Relaxed structures: Zr2Co6B

One point defect at a time was put into Zr2Co6B: B vacancy; Zr-on-Co antisite; Zr vacancy. The perfect cell has 36 atoms. Its lattice was held, and the atoms relaxed.

A neutral B vacancy in Zr2Co6B (Fm-3m), 36-atom cell, spin-polarized, relaxed in r2SCAN:
{"group": "Pm-3m", "cell": {"a": 7.522}, "sites": [["B", "3c", 0, 0.5, 0.5], ["Co", "6e", 0, 0, 0.2489], ["Co", "6f", 0.2614, 0.5, 0.5], ["Co", "12h", 0, 0.2383, 0.5], ["Zr", "8g", 0.2479, 0.2479, 0.2479]]}

A neutral B vacancy in Zr2Co6B (Fm-3m), 36-atom cell, spin-polarized, relaxed in PBEsol:
{"group": "Pm-3m", "cell": {"a": 7.469}, "sites": [["B", "3c", 0, 0.5, 0.5], ["Co", "6e", 0, 0, 0.2453], ["Co", "6f", 0.2618, 0.5, 0.5], ["Co", "12h", 0, 0.2373, 0.5], ["Zr", "8g", 0.2487, 0.2487, 0.2487]]}

A neutral Zr-on-Co antisite in Zr2Co6B (Fm-3m), 36-atom cell, spin-polarized, relaxed in r2SCAN:
{"group": "P4mm", "cell": {"a": 7.522, "c": 7.522}, "sites": [["B", "1a", 0, 0, 0.0036], ["B", "1b", 0.5, 0.5, 0.031], ["B", "2c", 0, 0.5, 0.4977], ["Co", "1a", 0, 0, 0.2599], ["Co", "1a", 0, 0, 0.7411], ["Co", "1b", 0.5, 0.5, 0.2824], ["Co", "2c", 0, 0.5, 0.2335], ["Co", "2c", 0, 0.5, 0.7607], ["Co", "4e", 0, 0.2389, 0.4954], ["Co", "4e", 0, 0.2592, 0.0041], ["Co", "4f", 0.2393, 0.5, 0.9983], ["Co", "4f", 0.2503, 0.5, 0.4968], ["Zr", "1b", 0.5, 0.5, 0.7142], ["Zr", "4d", 0.235, 0.235, 0.7527], ["Zr", "4d", 0.2497, 0.2497, 0.2486]]}

A neutral Zr-on-Co antisite in Zr2Co6B (Fm-3m), 36-atom cell, spin-polarized, relaxed in PBEsol:
{"group": "P4mm", "cell": {"a": 7.469, "c": 7.469}, "sites": [["B", "1a", 0, 0, 0.0013], ["B", "1b", 0.5, 0.5, 0.039], ["B", "2c", 0, 0.5, 0.4989], ["Co", "1a", 0, 0, 0.2588], ["Co", "1a", 0, 0, 0.7368], ["Co", "1b", 0.5, 0.5, 0.2881], ["Co", "2c", 0, 0.5, 0.2371], ["Co", "2c", 0, 0.5, 0.7604], ["Co", "4e", 0, 0.2398, 0.4934], ["Co", "4e", 0, 0.2615, 0.0032], ["Co", "4f", 0.2401, 0.5, 0.9958], ["Co", "4f", 0.2534, 0.5, 0.4997], ["Zr", "1b", 0.5, 0.5, 0.723], ["Zr", "4d", 0.2338, 0.2338, 0.7505], ["Zr", "4d", 0.251, 0.251, 0.2475]]}

A neutral Zr vacancy in Zr2Co6B (Fm-3m), 36-atom cell, spin-polarized, relaxed in r2SCAN:
{"group": "P-43m", "cell": {"a": 7.522}, "sites": [["B", "4e", 0.2461, 0.2461, 0.2461], ["Co", "12i", 0.0163, 0.2442, 0.7558], ["Co", "12i", 0.25, 0.25, 0.509], ["Zr", "1b", 0.5, 0.5, 0.5], ["Zr", "3c", 0, 0.5, 0.5], ["Zr", "3d", 0, 0, 0.5]]}

A neutral Zr vacancy in Zr2Co6B (Fm-3m), 36-atom cell, spin-polarized, relaxed in PBEsol:
{"group": "P-43m", "cell": {"a": 7.469}, "sites": [["B", "4e", 0.248, 0.248, 0.248], ["Co", "12i", 0.0146, 0.2425, 0.7575], ["Co", "12i", 0.25, 0.25, 0.5111], ["Zr", "1b", 0.5, 0.5, 0.5], ["Zr", "3c", 0, 0.5, 0.5], ["Zr", "3d", 0, 0, 0.5]]}
